Relaxed structures from a DFT study of a regular O atom near the interface of amorphous HfO2 on amorphous In2O3

They can include metastable forms and reference structures, such as a clean host or a free molecule. Learned potentials proposed many of the starting structures, and made any amorphous part.

A reaction's end (HHf40In52O158, charge +1), relaxed in r2SCAN:
251
Lattice="11 0 0 0 11 0 0 0 26.2338" pbc="T T T"
O 10.899 9.502 0.023
Hf 7.698 8.169 0.192
O 5.886 9.532 0.21
Hf 5.34 5.719 0.26
O 9.516 7.161 0.251
O 10.939 4.586 0.459
O 1.071 0.859 0.564
O 3.691 6.681 0.565
In 9.87 0.24 0.673
O 7.763 0.923 0.752
In 1.704 5.771 0.758
O 2.716 3.742 0.958
O 2.805 9.744 1.117
In 5.741 0.408 1.36
In 0.79 2.909 1.378
O 3.79 1.335 1.572
O 6.357 7.304 1.625
In 4.349 8.436 1.572
O 8.634 9.338 1.67
O 9.915 2.024 1.878
In 10.661 8.376 1.93
O 5.47 4.72 2
In 7.944 2.836 2.087
O 1.452 7.373 2.183
In 2.134 0.189 2.46
O 6.089 2.073 2.641
In 4.175 3.136 2.677
O 1.023 4.835 2.873
O 8.227 4.767 2.87
O 5.554 10.14 3.113
O 0.143 10.271 3.071
O 1.383 1.999 3.265
In 7.416 9.167 3.324
In 6.46 5.918 3.404
O 4.203 7.521 3.485
In 10.106 5.333 3.575
O 9.969 7.453 3.736
In 10.298 1.432 3.903
In 2.315 6.495 3.857
O 8.244 2.002 4.107
O 3.485 4.528 4.181
O 7.124 7.542 4.472
O 2.635 10.573 4.495
In 6.299 0.959 4.573
O 4.33 1.999 4.63
O 10.417 3.439 4.694
In 1.559 3.635 4.656
In 4.165 9.047 4.937
O 7.817 10.431 4.92
In 0.749 9.621 5.053
O 6.413 4.975 5.378
O 2.186 8.084 5.363
In 8.297 3.552 5.572
O 1.263 5.597 5.582
In 8.918 7.503 5.637
O 10.665 0.483 5.698
O 9.215 5.471 5.651
In 4.78 3.707 5.811
In 3.17 0.881 6.131
O 5.052 10.668 6.146
O 6.67 2.359 6.236
O 1.794 2.552 6.421
O 10.31 8.896 6.453
In 8.942 10.548 6.649
O 4.588 7.894 6.696
In 10.746 4.957 7.025
In 2.617 6.728 7.043
In 6.013 6.309 7.141
O 4.174 5.18 7.236
O 7.555 7.862 7.176
O 9.62 3.107 7.405
In 0.308 1.575 7.54
O 4.184 2.324 7.459
O 1.854 10.884 7.598
In 5.972 1.353 7.9
In 5.706 9.306 7.916
O 1.565 5.021 8.14
O 7.37 10.742 8.069
O 10.072 6.467 8.307
O 10.087 0.094 8.387
In 2.954 3.598 8.554
O 7.277 5.114 8.581
O 1.674 7.697 8.609
In 0.344 9.266 8.582
O 4.683 10.93 9.014
In 8.252 7.153 9.089
O 5.953 7.607 9.129
In 8.687 3.468 9.341
O 1.495 2.147 9.357
In 2.641 0.323 9.605
O 6.613 2.354 9.62
In 0.691 6.053 9.727
O 9.544 8.846 9.694
O 10.453 4.331 9.948
In 8.606 10.786 10.001
O 4.039 4.172 10.186
In 6.031 4.464 10.18
O 1.325 9.97 10.449
O 9.323 1.785 10.627
O 6.67 9.981 10.833
In 5.568 0.785 10.889
In 0.351 2.87 11.09
O 7.924 7.28 11.192
In 5.681 7.974 11.182
O 3.589 1.104 11.343
O 7.836 4.24 11.293
O 3.57 7.411 11.255
O 1.661 4.721 11.526
O 0.458 7.142 11.459
O 5.735 5.868 11.742
In 9.688 8.254 11.819
In 1.999 8.588 11.864
In 3.652 5.397 11.965
O 9.038 10.271 12.066
In 8.283 2.566 12.43
O 6.734 1.167 12.514
O 0.965 1.582 12.742
In 7.681 5.834 12.742
O 10.233 3.666 12.868
In 3.047 2.214 13.047
In 0.23 5.495 12.957
O 4.456 3.682 13.118
O 5.84 8.656 13.199
In 7.206 10.235 13.233
O 0.219 9.037 13.303
In 10.507 10.985 13.32
O 9.509 6.774 13.414
O 3.13 9.053 13.56
O 9.283 1.556 14.018
O 7.218 3.484 14.168
O 1.609 3.927 14.229
O 3.987 6.072 14.167
O 3.666 0.992 14.608
Hf 0.136 2.648 14.607
O 6.723 6.016 14.575
Hf 4.537 8.079 14.723
O 8.749 9.275 14.682
Hf 5.409 4.313 14.799
O 0.796 6.428 14.75
In 2.256 10.411 14.835
O 0.518 0.537 15.142
Hf 10.459 8.021 15.128
O 6.912 0.346 15.151
Hf 2.445 5.501 15.529
Hf 7.955 2.203 15.613
O 9.703 3.64 15.651
O 1.219 8.812 15.742
O 3.607 3.846 15.933
O 6.187 8.416 15.854
O 3.875 9.741 16.099
Hf 4.944 0.613 16.196
O 5.919 2.598 16.259
O 9.255 6.533 16.277
O 3.366 7.17 16.347
Hf 7.17 6.825 16.436
Hf 8.097 10.063 16.48
O 9.154 0.822 16.594
O 0.908 2.442 16.613
O 5.72 5.352 16.705
O 10.064 9.364 16.901
Hf 9.423 4.737 17.293
Hf 0.107 0.751 17.393
O 1.768 5.056 17.387
Hf 2.308 8.516 17.399
O 8.064 3.229 17.472
O 6.272 10.704 17.478
O 3.677 1.164 17.628
Hf 2.596 3.111 17.643
O 7.842 8.357 17.777
O 1.549 10.405 17.88
Hf 6.264 3.981 17.994
O 7.67 5.611 18.247
O 0.695 7.482 18.161
O 4.425 3.437 18.555
O 10.636 4.441 18.8
Hf 9.941 8.606 18.802
O 8.507 10.36 18.829
O 10.103 1.545 19.039
O 1.516 1.654 18.963
Hf 6.596 9.65 19.115
O 3.177 9.002 19.257
Hf 2.934 0.133 19.367
Hf 1.246 5.814 19.375
O 5.854 7.821 19.445
O 2.153 3.871 19.643
O 3.2 6.215 19.628
O 9.118 7.143 19.89
O 4.98 10.729 19.864
Hf 0.269 2.914 20.128
O 6.168 4.456 20.084
Hf 7.177 6.379 20.211
O 10.541 9.865 20.25
Hf 8.975 0.577 20.422
Hf 4.115 3.681 20.517
O 7.244 1.777 20.584
Hf 4.054 7.625 20.578
O 0.576 7.388 20.696
O 3.692 1.697 20.783
O 7.188 10.228 21.056
O 0.323 4.895 21.192
O 1.977 10.726 21.235
O 9.623 2.467 21.347
O 8.456 5.114 21.309
Hf 5.622 0.774 21.466
O 5.513 6.587 21.593
Hf 0.893 9.074 21.747
Hf 7.484 3.458 21.822
Hf 9.936 6.515 21.824
O 1.125 2.452 22.016
O 3.234 4.713 21.996
O 7.833 7.587 21.952
O 5.409 2.844 22.127
O 2.825 7.996 22.134
O 9.364 0.095 22.37
O 10.046 8.51 22.64
O 4.328 10.919 22.723
Hf 2.537 1.053 22.819
Hf 8.078 9.512 22.846
Hf 1.352 4.444 23.023
O 6.534 4.721 23.247
Hf 10.298 1.755 23.268
O 0.591 6.401 23.277
Hf 6.622 6.739 23.41
O 6.86 0.217 23.541
O 8.234 2.679 23.492
Hf 4.495 4.39 23.614
O 6.199 8.758 23.658
O 0.878 0.561 23.823
O 3.077 2.81 23.825
O 9.1 6.312 23.861
O 1.176 8.998 23.858
O 10.777 3.631 24.018
Hf 2.658 7.281 24.111
O 4.685 6.388 24.181
O 2.56 5.212 24.477
Hf 5.054 10.252 24.541
Hf 10.483 7.898 24.695
O 8.597 9.025 24.796
O 3.189 0.437 24.865
O 3.537 8.925 24.931
O 9.452 1.039 25.016
Hf 7.513 1.544 24.981
In 9.504 4.842 25.276
O 5.528 1.139 25.544
O 5.085 3.936 25.543
O 6.944 6.501 25.491
Hf 1.804 10.133 25.549
O 1.24 7.309 25.633
H 7.042 3.948 25.786
In 3.609 2.28 25.866
O 7.897 3.565 26.068

A reaction's end (HHf40In52O158, charge +1), relaxed in r2SCAN:
251
Lattice="11 0 0 0 11 0 0 0 26.2338" pbc="T T T"
O 10.912 9.508 0.037
Hf 7.722 8.204 0.219
O 5.851 9.535 0.229
Hf 5.381 5.815 0.291
O 9.524 7.223 0.313
O 10.868 4.583 0.408
O 1.098 0.899 0.529
O 3.682 6.685 0.564
In 9.876 0.234 0.678
O 7.769 0.816 0.734
In 1.66 5.756 0.777
O 2.697 3.74 0.929
O 2.778 9.767 1.112
In 5.74 0.415 1.358
In 0.741 2.932 1.356
O 3.783 1.338 1.591
O 6.331 7.299 1.606
In 4.303 8.456 1.562
O 8.633 9.344 1.718
O 9.888 2.018 1.868
In 10.665 8.387 1.945
In 7.93 2.909 1.996
O 5.457 4.755 2
O 1.469 7.389 2.181
In 2.111 0.215 2.455
O 6.094 2.107 2.588
In 4.178 3.162 2.656
O 0.999 4.846 2.835
O 8.221 4.815 2.87
O 5.557 10.194 3.149
O 0.139 10.292 3.061
O 1.351 2.023 3.246
In 6.457 5.948 3.413
In 7.416 9.23 3.361
O 4.209 7.559 3.482
In 10.097 5.362 3.576
O 10.028 7.48 3.78
In 10.261 1.467 3.9
In 2.319 6.522 3.858
O 8.22 2.072 4.071
O 3.472 4.554 4.161
In 6.302 1.018 4.546
O 7.151 7.572 4.461
O 2.625 10.602 4.492
O 4.332 2.035 4.613
In 1.554 3.65 4.631
O 10.414 3.471 4.698
In 4.165 9.086 4.936
O 7.825 10.502 4.934
In 0.739 9.642 5.044
O 6.396 5.012 5.38
O 2.187 8.11 5.362
In 8.28 3.585 5.56
O 1.262 5.613 5.563
O 10.657 0.511 5.688
O 9.201 5.492 5.653
In 8.932 7.525 5.651
In 4.766 3.739 5.805
In 3.169 0.908 6.125
O 6.663 2.393 6.231
O 5.046 10.703 6.156
O 1.791 2.574 6.404
O 10.315 8.928 6.466
O 4.589 7.923 6.69
In 8.944 10.577 6.663
In 10.745 4.963 7.004
In 2.611 6.753 7.037
In 6.006 6.336 7.149
O 4.164 5.208 7.233
O 7.554 7.887 7.175
O 9.618 3.121 7.404
In 0.31 1.597 7.533
O 4.18 2.353 7.451
O 1.853 10.909 7.599
In 5.967 1.373 7.889
In 5.702 9.331 7.918
O 1.557 5.036 8.128
O 7.368 10.764 8.079
O 10.065 6.472 8.29
O 10.09 0.119 8.394
In 2.952 3.622 8.553
O 7.275 5.133 8.582
O 1.668 7.713 8.606
In 0.35 9.293 8.581
O 4.683 10.954 9.017
In 8.254 7.169 9.084
O 5.949 7.627 9.124
In 8.69 3.482 9.342
O 1.495 2.168 9.354
In 2.641 0.345 9.609
O 6.614 2.368 9.614
In 0.679 6.068 9.713
O 9.548 8.859 9.691
O 10.448 4.349 9.965
In 8.605 10.799 10.005
O 4.041 4.187 10.182
In 6.034 4.472 10.179
O 1.331 9.983 10.452
O 9.324 1.797 10.631
O 6.666 9.99 10.839
In 5.57 0.802 10.889
In 0.354 2.878 11.093
O 7.926 7.291 11.186
O 3.572 7.414 11.25
In 5.678 7.984 11.18
O 3.59 1.121 11.348
O 7.836 4.246 11.299
O 1.666 4.722 11.531
O 0.461 7.146 11.453
O 5.737 5.879 11.739
In 9.692 8.258 11.816
In 2.003 8.592 11.859
In 3.655 5.4 11.967
O 9.04 10.273 12.067
In 8.289 2.572 12.436
O 6.741 1.171 12.513
O 0.965 1.579 12.74
In 7.68 5.847 12.738
O 10.239 3.666 12.877
In 0.232 5.497 12.95
In 3.046 2.22 13.061
O 4.468 3.68 13.116
O 5.846 8.652 13.203
In 7.207 10.236 13.23
O 0.225 9.035 13.303
In 10.516 10.984 13.315
O 9.512 6.776 13.41
O 3.134 9.042 13.56
O 9.289 1.55 14.02
O 7.225 3.47 14.178
O 1.624 3.907 14.228
O 3.989 6.066 14.167
O 3.669 0.984 14.611
Hf 0.141 2.64 14.609
O 6.728 6.005 14.575
O 0.799 6.413 14.749
Hf 4.543 8.07 14.725
O 8.754 9.262 14.684
Hf 5.418 4.3 14.8
In 2.262 10.398 14.837
O 0.525 0.526 15.142
Hf 10.462 8.012 15.128
O 6.918 0.332 15.153
Hf 2.45 5.49 15.529
Hf 7.962 2.187 15.618
O 9.71 3.627 15.659
O 1.224 8.798 15.747
O 3.614 3.835 15.934
O 6.195 8.4 15.858
O 3.882 9.727 16.097
Hf 4.949 0.598 16.197
O 5.926 2.582 16.264
O 9.261 6.518 16.28
Hf 7.177 6.809 16.439
O 3.371 7.157 16.351
Hf 8.101 10.046 16.482
O 9.162 0.803 16.594
O 0.915 2.428 16.616
O 5.729 5.337 16.707
O 10.066 9.34 16.906
Hf 9.43 4.723 17.301
Hf 0.116 0.734 17.392
O 1.774 5.043 17.388
Hf 2.311 8.497 17.406
O 8.073 3.212 17.478
O 6.276 10.686 17.48
O 3.683 1.143 17.63
Hf 2.601 3.097 17.64
O 7.843 8.338 17.785
O 1.554 10.385 17.888
Hf 6.274 3.965 17.996
O 0.698 7.467 18.175
O 7.676 5.595 18.255
O 4.435 3.409 18.55
O 10.645 4.42 18.804
Hf 9.936 8.584 18.808
O 8.512 10.344 18.828
O 10.116 1.521 19.039
O 1.53 1.637 18.966
Hf 6.601 9.633 19.119
O 3.194 8.984 19.259
Hf 2.947 0.112 19.371
Hf 1.25 5.798 19.384
O 5.863 7.804 19.473
O 2.166 3.857 19.643
O 3.2 6.207 19.638
O 9.12 7.117 19.902
O 4.996 10.715 19.876
Hf 0.282 2.891 20.129
O 6.167 4.439 20.085
Hf 7.177 6.355 20.225
O 10.535 9.838 20.263
Hf 8.99 0.552 20.426
Hf 4.126 3.645 20.506
O 7.261 1.76 20.604
Hf 4.059 7.61 20.595
O 0.58 7.366 20.715
O 3.698 1.672 20.795
O 7.206 10.206 21.057
O 0.326 4.873 21.197
O 1.98 10.696 21.235
O 9.649 2.433 21.349
O 8.449 5.091 21.331
Hf 5.652 0.744 21.491
O 5.508 6.556 21.622
Hf 7.49 3.433 21.849
Hf 9.934 6.493 21.842
Hf 0.888 9.049 21.766
O 1.154 2.437 22.017
O 3.247 4.687 21.987
O 7.838 7.563 21.969
O 5.417 2.829 22.13
O 2.83 7.97 22.154
O 9.373 0.069 22.377
O 10.042 8.473 22.66
O 4.328 10.88 22.712
Hf 2.558 1.03 22.8
Hf 8.079 9.502 22.861
Hf 1.338 4.431 23.029
Hf 10.32 1.718 23.268
O 6.525 4.693 23.287
O 0.589 6.37 23.29
Hf 6.643 6.721 23.433
O 6.849 0.233 23.525
O 8.287 2.696 23.511
Hf 4.476 4.391 23.575
O 6.203 8.749 23.66
O 0.902 0.518 23.806
O 3.12 2.786 23.846
O 9.104 6.249 23.897
O 1.168 8.952 23.872
O 10.8 3.59 24.019
Hf 2.667 7.27 24.135
O 4.712 6.358 24.241
O 2.592 5.186 24.46
Hf 5.069 10.255 24.542
Hf 10.47 7.824 24.724
O 3.199 0.404 24.842
O 8.604 9.014 24.804
O 3.541 8.913 24.937
O 9.481 1.037 25.018
Hf 7.537 1.573 25.037
In 9.338 4.632 25.239
O 5.52 1.161 25.544
O 6.976 6.553 25.496
Hf 1.79 10.117 25.529
O 5.134 3.902 25.601
O 1.243 7.281 25.645
H 6.096 3.634 25.713
In 3.511 2.207 25.886
O 7.749 3.464 26.082

A reaction's end (HHf40In52O158, charge +1), relaxed in r2SCAN:
251
Lattice="11 0 0 0 11 0 0 0 26.2338" pbc="T T T"
O 10.859 9.495 0.013
Hf 7.699 8.141 0.227
O 5.828 9.492 0.245
Hf 5.512 5.546 0.334
O 9.497 7.129 0.257
O 0.013 4.577 0.435
O 3.831 6.515 0.519
In 9.837 0.252 0.644
O 1.053 0.846 0.57
O 7.737 0.886 0.747
In 1.779 5.733 0.668
O 2.728 3.706 0.998
O 2.775 9.708 1.111
In 5.728 0.367 1.396
In 0.777 2.91 1.424
In 4.302 8.338 1.449
O 3.775 1.292 1.599
O 6.449 7.202 1.624
O 8.65 9.334 1.672
O 9.898 2.013 1.885
In 10.706 8.357 1.925
In 7.924 2.9 2.016
O 5.55 4.642 2.094
O 1.503 7.311 2.118
In 2.12 0.166 2.467
O 6.1 2.052 2.621
In 4.183 3.09 2.709
O 1.032 4.798 2.895
O 8.274 4.795 2.885
O 0.178 10.219 3.074
O 5.62 10.182 3.21
O 1.367 1.973 3.29
In 6.521 5.933 3.443
O 4.232 7.531 3.41
In 7.48 9.201 3.353
In 10.143 5.338 3.604
In 2.347 6.471 3.825
O 10.025 7.463 3.75
In 10.267 1.444 3.916
O 8.233 2.057 4.083
O 3.499 4.522 4.189
O 7.161 7.577 4.493
O 2.667 10.573 4.502
In 6.337 0.975 4.565
O 4.354 2.002 4.647
O 10.431 3.436 4.743
In 1.573 3.623 4.669
In 4.219 9.056 4.879
O 7.901 10.476 4.926
In 0.782 9.611 5.054
O 2.228 8.068 5.315
O 6.431 4.991 5.4
In 8.307 3.566 5.576
O 1.273 5.6 5.577
O 10.694 0.484 5.695
O 9.226 5.484 5.66
In 8.959 7.515 5.656
In 4.8 3.715 5.823
In 3.199 0.873 6.141
O 6.689 2.37 6.243
O 5.087 10.676 6.163
O 1.826 2.555 6.439
O 10.354 8.9 6.473
O 4.615 7.901 6.652
In 8.978 10.55 6.673
In 10.761 4.951 7.02
In 2.63 6.734 7.016
In 6.025 6.325 7.148
O 4.185 5.19 7.241
O 7.58 7.879 7.183
O 9.631 3.107 7.42
In 0.327 1.58 7.537
O 4.207 2.329 7.468
O 1.874 10.885 7.603
In 5.993 1.35 7.897
In 5.716 9.315 7.893
O 1.574 5.021 8.137
O 7.394 10.746 8.084
O 10.085 6.469 8.299
O 10.114 0.102 8.401
In 2.963 3.6 8.547
O 7.287 5.125 8.587
O 1.696 7.697 8.594
In 0.368 9.269 8.584
O 4.699 10.933 9.02
In 8.268 7.158 9.087
O 5.949 7.62 9.114
In 8.696 3.476 9.345
O 1.505 2.151 9.363
In 2.656 0.328 9.607
O 6.626 2.358 9.622
In 0.703 6.06 9.717
O 9.56 8.85 9.694
O 10.453 4.349 9.966
In 8.617 10.79 10.002
O 4.044 4.168 10.186
In 6.035 4.465 10.173
O 1.338 9.974 10.45
O 9.331 1.79 10.635
In 5.578 0.791 10.886
O 6.676 9.983 10.85
In 0.356 2.873 11.087
O 7.925 7.289 11.184
In 5.681 7.983 11.17
O 3.597 1.101 11.35
O 7.836 4.245 11.297
O 3.573 7.415 11.252
O 1.667 4.72 11.531
O 0.464 7.144 11.454
O 5.736 5.875 11.732
In 9.693 8.257 11.812
In 2.002 8.59 11.861
In 3.655 5.401 11.956
O 9.039 10.272 12.067
In 8.282 2.571 12.43
O 6.734 1.172 12.521
O 0.967 1.583 12.743
In 7.677 5.845 12.734
O 10.235 3.666 12.869
In 0.229 5.498 12.949
In 3.048 2.218 13.041
O 4.454 3.687 13.116
O 5.836 8.653 13.197
In 7.202 10.234 13.227
O 0.216 9.042 13.301
In 10.507 10.992 13.312
O 9.507 6.779 13.407
O 3.126 9.055 13.559
O 9.277 1.554 14.018
O 7.21 3.485 14.172
O 1.605 3.932 14.23
O 3.984 6.076 14.164
O 3.654 1.001 14.612
Hf 0.134 2.651 14.601
O 6.718 6.023 14.567
O 0.791 6.437 14.743
Hf 4.534 8.081 14.716
O 8.735 9.271 14.688
Hf 5.403 4.32 14.792
In 2.249 10.416 14.825
O 0.51 0.539 15.143
Hf 10.449 8.025 15.122
O 6.897 0.342 15.158
Hf 2.437 5.506 15.524
Hf 7.947 2.195 15.607
O 9.696 3.639 15.639
O 1.205 8.826 15.74
O 3.6 3.855 15.934
O 6.18 8.423 15.855
O 3.86 9.747 16.099
Hf 4.931 0.615 16.198
O 5.908 2.597 16.26
O 9.246 6.536 16.268
O 3.357 7.175 16.344
Hf 7.164 6.829 16.428
Hf 8.076 10.057 16.487
O 9.143 0.816 16.595
O 0.897 2.446 16.612
O 5.714 5.359 16.698
O 10.046 9.359 16.907
Hf 9.415 4.737 17.273
Hf 0.101 0.75 17.383
O 1.745 5.062 17.377
Hf 2.298 8.523 17.389
O 8.06 3.228 17.461
O 6.245 10.703 17.49
O 3.674 1.173 17.64
Hf 2.581 3.123 17.642
O 7.822 8.351 17.788
O 1.539 10.409 17.892
Hf 6.253 3.972 17.974
O 0.679 7.486 18.146
O 7.663 5.61 18.235
O 4.405 3.465 18.555
O 10.613 4.451 18.792
Hf 9.927 8.601 18.804
O 8.482 10.361 18.818
O 10.096 1.546 19.034
O 1.508 1.664 18.962
Hf 6.571 9.667 19.135
O 3.182 9.006 19.243
Hf 2.929 0.147 19.374
Hf 1.212 5.824 19.368
O 5.848 7.833 19.486
O 2.124 3.885 19.634
O 3.173 6.223 19.609
O 9.092 7.151 19.905
O 4.962 10.731 19.915
Hf 0.252 2.924 20.114
O 6.203 4.422 20.059
Hf 7.179 6.368 20.192
O 10.507 9.885 20.244
Hf 8.966 0.566 20.398
O 7.208 1.76 20.525
Hf 4.109 3.696 20.517
Hf 4.033 7.626 20.55
O 0.537 7.414 20.669
O 3.687 1.728 20.796
O 7.182 10.248 21.064
O 0.274 4.911 21.187
O 1.94 10.751 21.223
O 9.55 2.505 21.316
O 8.422 5.14 21.338
Hf 5.613 0.79 21.521
O 5.498 6.469 21.558
Hf 7.53 3.411 21.715
Hf 0.863 9.092 21.735
Hf 9.911 6.535 21.847
O 1.058 2.46 22
O 3.152 4.697 21.973
O 7.786 7.624 21.975
O 5.42 2.921 22.138
O 2.807 8.049 22.082
O 9.343 0.126 22.357
O 10.017 8.534 22.639
O 4.266 10.959 22.738
Hf 2.468 1.07 22.822
Hf 8.06 9.582 22.872
Hf 1.282 4.453 23.017
O 0.639 6.459 23.219
Hf 10.232 1.79 23.283
O 6.577 4.752 23.377
Hf 6.465 6.902 23.369
O 6.799 0.303 23.536
O 8.169 2.726 23.463
Hf 4.361 4.42 23.619
O 6.113 8.852 23.594
O 0.815 0.598 23.832
O 2.991 2.826 23.824
O 1.153 9.031 23.836
O 9.203 6.293 23.897
O 10.72 3.662 24.01
O 4.557 6.441 23.977
Hf 2.612 7.314 24.049
H 7.013 4.412 24.173
O 2.504 5.221 24.482
Hf 5.01 10.325 24.555
Hf 10.461 7.882 24.689
O 8.54 8.996 24.789
O 3.141 0.449 24.873
O 3.513 8.933 24.925
O 9.377 1.096 25.009
Hf 7.452 1.726 25.086
In 9.448 4.819 25.388
O 6.859 6.571 25.401
O 4.978 3.924 25.492
O 5.488 1.15 25.586
O 1.245 7.338 25.623
Hf 1.77 10.119 25.562
In 3.558 2.262 25.89
O 7.842 3.609 26.085

A reaction's end (HHf40In52O158, charge +1), relaxed in r2SCAN:
251
Lattice="11 0 0 0 11 0 0 0 26.2338" pbc="T T T"
O 7.746 3.658 0.034
Hf 5.818 5.366 0.343
O 9.571 7.205 0.315
Hf 7.712 8.141 0.27
O 5.798 9.373 0.31
O 0.046 4.552 0.466
In 1.924 5.625 0.51
O 4.072 6.315 0.456
O 1.047 0.848 0.576
In 9.813 0.226 0.678
O 7.708 0.869 0.744
O 2.746 3.647 1.015
O 2.756 9.721 1.069
In 4.077 8.174 1.339
In 5.714 0.266 1.439
In 0.788 2.89 1.475
O 3.782 1.25 1.619
O 6.719 6.937 1.563
O 8.658 9.384 1.665
O 9.892 1.985 1.923
In 10.835 8.266 1.875
O 1.747 7.242 1.999
In 7.897 2.839 2.118
O 5.642 4.512 2.13
In 2.126 0.142 2.473
O 6.102 1.935 2.682
In 4.217 3.029 2.736
O 1.048 4.765 2.924
O 0.249 10.112 3.034
O 8.264 4.674 3.122
O 1.373 1.936 3.322
O 4.364 7.449 3.339
O 5.662 10.152 3.303
In 7.556 9.222 3.377
In 6.487 5.926 3.473
In 10.172 5.313 3.641
O 10.166 7.436 3.735
In 2.414 6.387 3.787
In 10.285 1.44 3.963
O 8.249 1.975 4.14
O 3.531 4.494 4.188
O 7.263 7.559 4.455
O 2.707 10.531 4.502
In 6.339 0.928 4.629
O 4.344 1.988 4.683
In 1.597 3.597 4.696
O 10.452 3.413 4.785
In 4.284 9.02 4.815
In 0.821 9.538 5.021
O 7.928 10.434 4.989
O 2.298 8.005 5.231
O 6.417 5.016 5.431
In 8.293 3.595 5.521
O 1.298 5.572 5.587
O 10.748 0.426 5.69
O 9.262 5.483 5.69
In 9.005 7.503 5.665
In 4.812 3.7 5.854
In 3.21 0.838 6.156
O 5.117 10.682 6.184
O 6.686 2.4 6.25
O 1.845 2.529 6.455
O 10.41 8.866 6.473
O 4.65 7.903 6.612
In 9.026 10.519 6.7
In 10.775 4.919 7.045
In 2.643 6.713 6.99
In 6.034 6.329 7.169
O 7.608 7.881 7.184
O 4.193 5.186 7.259
O 9.638 3.084 7.425
In 0.339 1.569 7.542
O 4.214 2.314 7.493
O 1.896 10.868 7.618
In 6.011 1.351 7.903
In 5.736 9.318 7.878
O 1.587 5.005 8.149
O 7.419 10.752 8.096
O 10.108 6.469 8.305
O 10.144 0.088 8.412
In 2.974 3.587 8.568
O 7.296 5.132 8.597
O 1.727 7.684 8.573
In 0.397 9.253 8.591
O 4.715 10.927 9.027
In 8.288 7.153 9.089
O 5.949 7.626 9.107
In 8.697 3.474 9.336
O 1.508 2.142 9.372
In 2.669 0.323 9.61
O 6.634 2.366 9.627
In 0.723 6.057 9.72
O 9.571 8.851 9.693
O 10.456 4.349 9.956
In 8.625 10.793 10.003
O 4.052 4.167 10.204
In 6.041 4.474 10.182
O 1.348 9.967 10.449
O 9.331 1.792 10.635
In 5.579 0.795 10.882
O 6.675 9.984 10.865
In 0.348 2.875 11.083
O 7.922 7.292 11.183
In 5.681 7.989 11.167
O 3.6 1.108 11.348
O 7.842 4.261 11.296
O 3.57 7.423 11.257
O 1.666 4.725 11.529
O 0.46 7.146 11.451
O 5.735 5.886 11.742
In 9.687 8.264 11.808
In 1.995 8.592 11.87
In 3.652 5.413 11.959
O 9.03 10.282 12.064
In 8.273 2.583 12.421
O 6.725 1.187 12.519
O 0.959 1.597 12.744
In 7.668 5.852 12.749
O 10.223 3.679 12.864
In 0.22 5.506 12.945
In 3.037 2.235 13.025
O 4.436 3.706 13.128
O 5.821 8.662 13.2
In 7.186 10.245 13.218
In 10.489 0.007 13.314
O 0.193 9.053 13.29
O 9.495 6.793 13.411
O 3.109 9.085 13.558
O 9.257 1.575 14.015
O 7.193 3.521 14.158
O 1.579 3.959 14.232
O 3.971 6.095 14.167
O 3.636 1.032 14.606
Hf 0.112 2.67 14.602
O 6.708 6.046 14.589
O 0.773 6.465 14.733
Hf 4.513 8.107 14.717
O 8.716 9.295 14.684
Hf 5.384 4.347 14.801
In 2.229 10.453 14.816
O 6.872 0.371 15.148
O 0.485 0.564 15.138
Hf 10.423 8.041 15.111
Hf 2.414 5.528 15.515
Hf 7.917 2.232 15.597
O 9.671 3.663 15.639
O 1.172 8.86 15.714
O 3.575 3.881 15.943
O 6.15 8.448 15.867
O 3.838 9.776 16.083
Hf 4.912 0.637 16.187
O 5.882 2.63 16.25
O 9.221 6.561 16.277
O 3.318 7.203 16.332
Hf 7.133 6.86 16.448
Hf 8.061 10.1 16.475
O 9.108 0.863 16.591
O 0.87 2.463 16.612
O 5.683 5.383 16.713
O 10.04 9.439 16.906
Hf 9.385 4.758 17.275
Hf 0.054 0.773 17.39
O 1.697 5.077 17.361
Hf 2.243 8.547 17.363
O 8.021 3.26 17.457
O 6.229 10.736 17.484
O 3.647 1.192 17.628
Hf 2.552 3.146 17.636
O 7.847 8.398 17.762
O 1.495 10.442 17.878
Hf 6.222 4.002 17.992
O 0.626 7.512 18.125
O 7.633 5.635 18.256
O 4.384 3.455 18.562
O 10.579 4.461 18.796
Hf 9.884 8.642 18.785
O 8.46 10.408 18.832
O 1.481 1.694 18.965
O 10.06 1.561 19.056
Hf 6.559 9.687 19.119
O 3.163 9.088 19.161
Hf 2.906 0.183 19.349
Hf 1.182 5.834 19.335
O 5.831 7.848 19.351
O 3.108 6.316 19.523
O 2.117 3.916 19.633
O 9.024 7.216 19.919
O 4.954 10.731 19.922
Hf 0.22 2.932 20.13
O 6.127 4.458 20.094
Hf 7.123 6.382 20.204
O 10.474 9.895 20.254
Hf 8.935 0.591 20.448
Hf 4.08 3.672 20.525
Hf 3.976 7.72 20.451
O 7.207 1.798 20.648
O 0.474 7.414 20.646
O 3.663 1.709 20.802
O 7.178 10.222 21.082
O 0.271 4.907 21.189
O 1.917 10.751 21.21
O 8.439 5.114 21.277
O 9.587 2.46 21.384
O 5.41 6.665 21.432
Hf 5.619 0.771 21.538
Hf 0.814 9.112 21.719
Hf 9.9 6.533 21.776
Hf 7.436 3.502 21.874
O 1.092 2.46 21.99
O 3.173 4.716 21.982
O 2.731 8.076 22.009
O 7.789 7.512 22.072
O 5.363 2.853 22.185
O 9.335 0.08 22.405
O 9.988 8.469 22.657
O 4.268 10.927 22.75
Hf 2.486 1.066 22.801
Hf 8.05 9.522 22.896
Hf 1.316 4.423 23.001
O 6.417 4.852 23.158
O 0.59 6.437 23.225
Hf 10.241 1.738 23.295
Hf 6.244 6.89 23.296
O 6.81 0.336 23.573
O 8.214 2.845 23.591
Hf 4.417 4.37 23.627
O 6.114 8.891 23.594
O 0.83 0.573 23.827
O 2.988 2.813 23.816
O 1.119 9.033 23.824
O 4.415 6.446 23.881
O 10.81 3.58 24.037
Hf 2.548 7.314 23.973
O 9.265 6.128 24.055
H 8.361 6.326 24.406
O 2.455 5.202 24.524
Hf 4.996 10.301 24.572
Hf 10.498 7.893 24.745
O 8.575 8.959 24.797
O 3.146 0.451 24.858
O 3.485 8.907 24.906
O 9.367 1.155 25.063
Hf 7.402 1.725 25.111
O 6.964 6.582 25.262
In 9.487 4.452 25.412
O 5.032 3.833 25.479
Hf 1.753 10.153 25.528
O 5.472 1.076 25.638
O 1.283 7.338 25.628
In 3.569 2.233 25.9
O 10.88 9.504 26.229
